Relaxed structures from a DFT study of the reaction GaCH3(g) + NH2* → NH(GaH(CH3))* (insertion in a surface bond) at a surface Ga atom on otherwise H-covered GaN(0001)

They can include metastable forms and reference structures, such as a clean host or a free molecule. Learned potentials proposed many of the starting structures, and made any amorphous part.

A slab (B3CF9Ga49H22N49), relaxed in r2SCAN+rVV10 with the first 45 atoms held:
133
Lattice="11.0051 0 0 -5.5026 9.5307 0 0 0 27.5" pbc="T T F"
F 3.091 1.156 6
F 8.459 2.099 6
F -0.544 3.099 6
F -2.412 4.332 6
F 2.956 5.276 6
F 4.958 6.276 6
F 3.091 7.509 6
F -2.546 8.453 6
F -0.544 9.453 6
B 3.668 0 6.457
B -1.834 3.177 6.457
B 3.668 6.354 6.457
H 9.171 0 6.987
H 0.917 1.588 6.987
H 6.42 1.588 6.987
H 3.668 3.177 6.987
H 0.917 4.765 6.987
H 6.42 4.765 6.987
H -1.834 6.354 6.987
H -4.585 7.942 6.987
H 0.917 7.942 6.987
N 3.668 0 7.997
N 9.171 0 7.997
N 0.917 1.588 7.997
N 6.42 1.588 7.997
N -1.834 3.177 7.997
N 3.668 3.177 7.997
N 0.917 4.765 7.997
N 6.42 4.765 7.997
N -1.834 6.354 7.997
N 3.668 6.354 7.997
N -4.585 7.942 7.997
N 0.917 7.942 7.997
Ga 1.834 0 8.635
Ga 7.337 0 8.635
Ga -0.917 1.588 8.635
Ga 4.586 1.588 8.635
Ga 1.834 3.177 8.635
Ga 7.337 3.177 8.635
Ga -0.917 4.765 8.635
Ga 4.585 4.765 8.635
Ga -3.668 6.354 8.635
Ga 1.834 6.354 8.635
Ga -0.917 7.942 8.635
Ga 4.585 7.942 8.635
N 7.341 0.002 10.566
N 4.588 1.591 10.582
N 10.088 1.583 10.584
N 1.835 3.177 10.566
N 7.334 3.177 10.582
N -0.917 4.769 10.581
N 4.591 4.76 10.573
N -3.669 6.357 10.567
N 1.828 6.355 10.573
N -0.917 7.938 10.58
N 4.59 7.95 10.572
N -3.675 9.527 10.583
Ga 0.917 1.588 11.222
Ga 6.423 1.586 11.225
Ga -1.833 3.176 11.227
Ga 3.67 3.181 11.225
Ga 0.918 4.768 11.222
Ga 6.42 4.768 11.227
Ga -1.838 6.353 11.227
Ga 3.672 6.358 11.211
Ga 0.919 7.946 11.222
Ga 6.412 7.939 11.239
Ga -1.836 9.53 11.224
Ga 3.67 9.523 11.238
N 3.673 6.359 13.145
N 0.918 1.591 13.161
N 6.424 1.584 13.165
N -1.831 3.176 13.2
N 3.666 3.184 13.163
N 0.923 4.766 13.157
N 6.424 4.776 13.16
N -1.84 6.351 13.168
N 6.407 7.931 13.178
N 0.922 7.956 13.151
N -1.838 9.529 13.195
N 3.666 9.515 13.177
Ga 4.599 1.614 13.79
Ga 10.1 1.551 13.805
Ga 1.833 3.178 13.819
Ga 7.305 3.184 13.801
Ga -0.896 4.791 13.801
Ga 4.588 4.784 13.814
Ga 1.846 6.368 13.797
Ga -0.894 7.915 13.798
Ga -3.707 9.522 13.802
Ga 7.334 6.355 13.856
Ga 4.574 7.923 13.87
Ga 1.837 9.529 13.854
N 1.833 3.179 15.749
N 4.604 4.765 15.725
N 1.82 6.381 15.696
N 1.801 0.001 15.767
N 7.335 0.005 15.771
N -0.898 1.561 15.771
N 4.594 1.602 15.774
N 7.32 3.174 15.765
N -0.896 4.782 15.791
N -3.663 6.353 15.774
N -0.911 7.921 15.761
N 4.573 7.923 15.804
Ga 9.175 3.167 16.037
Ga -1.845 9.52 16.026
Ga 3.67 3.211 16.367
Ga 0.967 4.801 16.388
Ga 0.928 1.608 16.499
Ga 6.443 1.564 16.511
Ga 6.41 4.787 16.483
Ga 3.642 6.338 16.501
Ga -1.864 6.362 16.525
Ga 0.94 7.942 16.483
Ga 6.401 7.914 16.523
Ga 3.653 9.502 16.525
H 6.377 4.731 18.045
H 1.21 4.878 18.01
H 0.917 7.891 18.04
H 9.163 0.044 18.076
H 0.968 1.646 18.059
H 6.377 1.628 18.066
H -1.805 6.348 18.076
H -4.55 7.957 18.075
N 3.585 3.442 18.309
H 4.5 3.288 18.728
Ga 2.999 5.4 18.66
H 2.943 2.793 18.758
C 2.603 5.577 20.564
H 1.986 6.457 20.743
H 2.084 4.696 20.943
H 3.539 5.697 21.114

A slab (B3CF9Ga49H22N49), relaxed in r2SCAN+rVV10 with the first 45 atoms held:
133
Lattice="11.0051 0 0 -5.5026 9.5307 0 0 0 27.5" pbc="T T F"
F 3.091 1.156 6
F 8.459 2.099 6
F -0.544 3.099 6
F -2.412 4.332 6
F 2.956 5.276 6
F 4.958 6.276 6
F 3.091 7.509 6
F -2.546 8.453 6
F -0.544 9.453 6
B 3.668 0 6.457
B -1.834 3.177 6.457
B 3.668 6.354 6.457
H 9.171 0 6.987
H 0.917 1.588 6.987
H 6.42 1.588 6.987
H 3.668 3.177 6.987
H 0.917 4.765 6.987
H 6.42 4.765 6.987
H -1.834 6.354 6.987
H -4.585 7.942 6.987
H 0.917 7.942 6.987
N 3.668 0 7.997
N 9.171 0 7.997
N 0.917 1.588 7.997
N 6.42 1.588 7.997
N -1.834 3.177 7.997
N 3.668 3.177 7.997
N 0.917 4.765 7.997
N 6.42 4.765 7.997
N -1.834 6.354 7.997
N 3.668 6.354 7.997
N -4.585 7.942 7.997
N 0.917 7.942 7.997
Ga 1.834 0 8.635
Ga 7.337 0 8.635
Ga -0.917 1.588 8.635
Ga 4.586 1.588 8.635
Ga 1.834 3.177 8.635
Ga 7.337 3.177 8.635
Ga -0.917 4.765 8.635
Ga 4.585 4.765 8.635
Ga -3.668 6.354 8.635
Ga 1.834 6.354 8.635
Ga -0.917 7.942 8.635
Ga 4.585 7.942 8.635
N 4.59 1.594 10.573
N 10.088 1.586 10.581
N 1.835 3.177 10.566
N 7.334 3.177 10.582
N -0.917 4.771 10.584
N 4.588 4.763 10.582
N -3.664 6.352 10.566
N 1.828 6.357 10.583
N -0.913 7.935 10.572
N 4.585 7.947 10.581
N -3.675 9.529 10.573
N 1.833 9.528 10.568
Ga 9.167 0.001 11.227
Ga 0.918 1.586 11.222
Ga 6.42 1.585 11.227
Ga -1.833 3.178 11.227
Ga 3.67 3.173 11.225
Ga 0.916 4.766 11.222
Ga 6.423 4.768 11.225
Ga -1.832 6.362 11.238
Ga 3.666 6.355 11.224
Ga -4.584 7.939 11.222
Ga 0.909 7.946 11.238
Ga -1.831 9.527 11.21
N -1.829 9.526 13.145
N 9.165 0.003 13.168
N 0.923 1.588 13.158
N 6.424 1.578 13.16
N -1.831 3.178 13.2
N 3.666 3.17 13.162
N 0.918 4.763 13.161
N 6.424 4.77 13.165
N -1.836 6.37 13.177
N 3.664 6.356 13.195
N 6.425 7.929 13.151
N 0.904 7.953 13.178
Ga -0.896 1.563 13.801
Ga 4.588 1.57 13.813
Ga 1.833 3.176 13.818
Ga 7.305 3.17 13.8
Ga 4.599 4.74 13.79
Ga -0.906 4.802 13.804
Ga 1.795 6.363 13.802
Ga 4.608 7.97 13.797
Ga -3.656 9.516 13.797
Ga -3.665 6.356 13.853
Ga -0.928 7.961 13.87
Ga 1.831 9.529 13.856
N 4.604 1.588 15.725
N 1.833 3.175 15.749
N -3.682 9.503 15.696
N 7.341 0 15.774
N -0.896 1.572 15.792
N 7.32 3.179 15.765
N -0.898 4.792 15.771
N 4.594 4.752 15.773
N 7.335 6.348 15.771
N 1.801 6.353 15.768
N -0.93 7.961 15.804
N 4.591 7.964 15.761
Ga -1.83 3.187 16.037
Ga 3.658 6.365 16.026
Ga 0.967 1.553 16.388
Ga 3.67 3.143 16.366
Ga 3.642 0.016 16.499
Ga 6.41 1.567 16.483
Ga 0.928 4.746 16.498
Ga 6.443 4.789 16.51
Ga -1.85 6.382 16.524
Ga -4.563 7.942 16.483
Ga 0.898 7.971 16.524
Ga 3.639 9.522 16.525
H 1.214 1.476 18.009
H 6.376 1.623 18.045
H -4.585 7.994 18.04
H 9.2 0.004 18.076
H 0.968 4.707 18.059
H 6.377 4.726 18.065
H -1.843 6.308 18.076
H 0.948 7.929 18.076
N 3.585 2.913 18.307
Ga 3.004 0.954 18.66
H 4.499 3.07 18.729
H 2.94 3.56 18.755
C 2.619 0.801 20.568
H -3.35 9.374 20.792
H 1.958 1.604 20.896
H 3.555 0.87 21.128

A slab (B3CF9Ga49H22N49), relaxed in r2SCAN+rVV10 with the first 45 atoms held:
133
Lattice="11.0051 0 0 -5.5026 9.5307 0 0 0 27.5" pbc="T T F"
F 3.091 1.156 6
F 8.459 2.099 6
F -0.544 3.099 6
F -2.412 4.332 6
F 2.956 5.276 6
F 4.958 6.276 6
F 3.091 7.509 6
F -2.546 8.453 6
F -0.544 9.453 6
B 3.668 0 6.457
B -1.834 3.177 6.457
B 3.668 6.354 6.457
H 9.171 0 6.987
H 0.917 1.588 6.987
H 6.42 1.588 6.987
H 3.668 3.177 6.987
H 0.917 4.765 6.987
H 6.42 4.765 6.987
H -1.834 6.354 6.987
H -4.585 7.942 6.987
H 0.917 7.942 6.987
N 3.668 0 7.997
N 9.171 0 7.997
N 0.917 1.588 7.997
N 6.42 1.588 7.997
N -1.834 3.177 7.997
N 3.668 3.177 7.997
N 0.917 4.765 7.997
N 6.42 4.765 7.997
N -1.834 6.354 7.997
N 3.668 6.354 7.997
N -4.585 7.942 7.997
N 0.917 7.942 7.997
Ga 1.834 0 8.635
Ga 7.337 0 8.635
Ga -0.917 1.588 8.635
Ga 4.586 1.588 8.635
Ga 1.834 3.177 8.635
Ga 7.337 3.177 8.635
Ga -0.917 4.765 8.635
Ga 4.585 4.765 8.635
Ga -3.668 6.354 8.635
Ga 1.834 6.354 8.635
Ga -0.917 7.942 8.635
Ga 4.585 7.942 8.635
N -0.911 1.583 10.581
N 4.586 1.59 10.577
N 1.832 3.174 10.564
N 7.333 3.177 10.585
N -0.916 4.774 10.581
N 4.587 4.763 10.584
N -3.666 6.357 10.569
N 1.828 6.357 10.582
N -0.915 7.937 10.573
N 4.591 7.947 10.582
N -3.673 9.528 10.572
N 1.833 9.527 10.565
Ga 9.168 -0.001 11.221
Ga 0.925 1.579 11.233
Ga 6.416 1.581 11.221
Ga -1.825 3.178 11.215
Ga 3.664 3.171 11.221
Ga 0.918 4.764 11.22
Ga 6.422 4.773 11.219
Ga -1.832 6.364 11.237
Ga 3.666 6.36 11.22
Ga -4.579 7.949 11.236
Ga 0.905 7.945 11.236
Ga -1.839 9.523 11.228
N 0.933 1.578 13.167
N 6.422 1.572 13.159
N -1.819 3.179 13.185
N 3.653 3.171 13.158
N 0.919 4.761 13.157
N 6.421 4.775 13.171
N -1.838 6.37 13.174
N 3.665 6.362 13.191
N -4.571 7.945 13.172
N 0.902 7.953 13.172
N -1.84 9.52 13.164
N 3.662 9.528 13.16
Ga 7.325 3.168 13.739
Ga -0.886 1.553 13.794
Ga 4.568 1.565 13.81
Ga 1.819 3.169 13.831
Ga 4.581 4.742 13.76
Ga -0.9 4.809 13.798
Ga -3.658 6.373 13.842
Ga 1.791 6.362 13.796
Ga 4.615 7.975 13.801
Ga 1.835 9.515 13.835
Ga -0.93 7.96 13.902
Ga -3.648 9.527 13.898
N 4.599 1.621 15.717
N 7.348 3.18 15.734
N 10.097 1.558 15.752
N 1.824 3.171 15.76
N -0.889 4.784 15.763
N 4.579 4.767 15.768
N 1.804 6.35 15.754
N 7.336 6.352 15.783
N -0.918 7.919 15.808
N 4.585 7.975 15.762
N -3.691 9.516 15.801
N 1.833 9.526 15.781
Ga -1.788 3.175 16.009
Ga 3.646 6.39 16.021
Ga 6.39 1.568 16.269
Ga 3.647 3.138 16.329
Ga 6.431 4.78 16.299
Ga 9.152 0.007 16.518
Ga 0.944 1.557 16.515
Ga 0.936 4.748 16.501
Ga -1.828 6.376 16.533
Ga 0.874 7.948 16.534
Ga -4.571 7.96 16.532
Ga -1.84 9.51 16.857
H 6.434 1.889 18.016
H 6.324 4.479 18.011
H 9.157 0.045 18.071
H 0.839 1.689 18.063
H 0.991 4.759 18.06
H -1.888 6.186 18.077
H 6.304 7.811 18.075
H 1.045 7.903 18.077
N 3.879 3.021 18.303
H 3.587 2.041 18.476
H 3.243 3.619 18.828
Ga 5.736 3.134 18.877
C 6.219 3.229 20.751
H 7.301 3.276 20.86
H 5.779 4.117 21.204
H 5.847 2.343 21.265
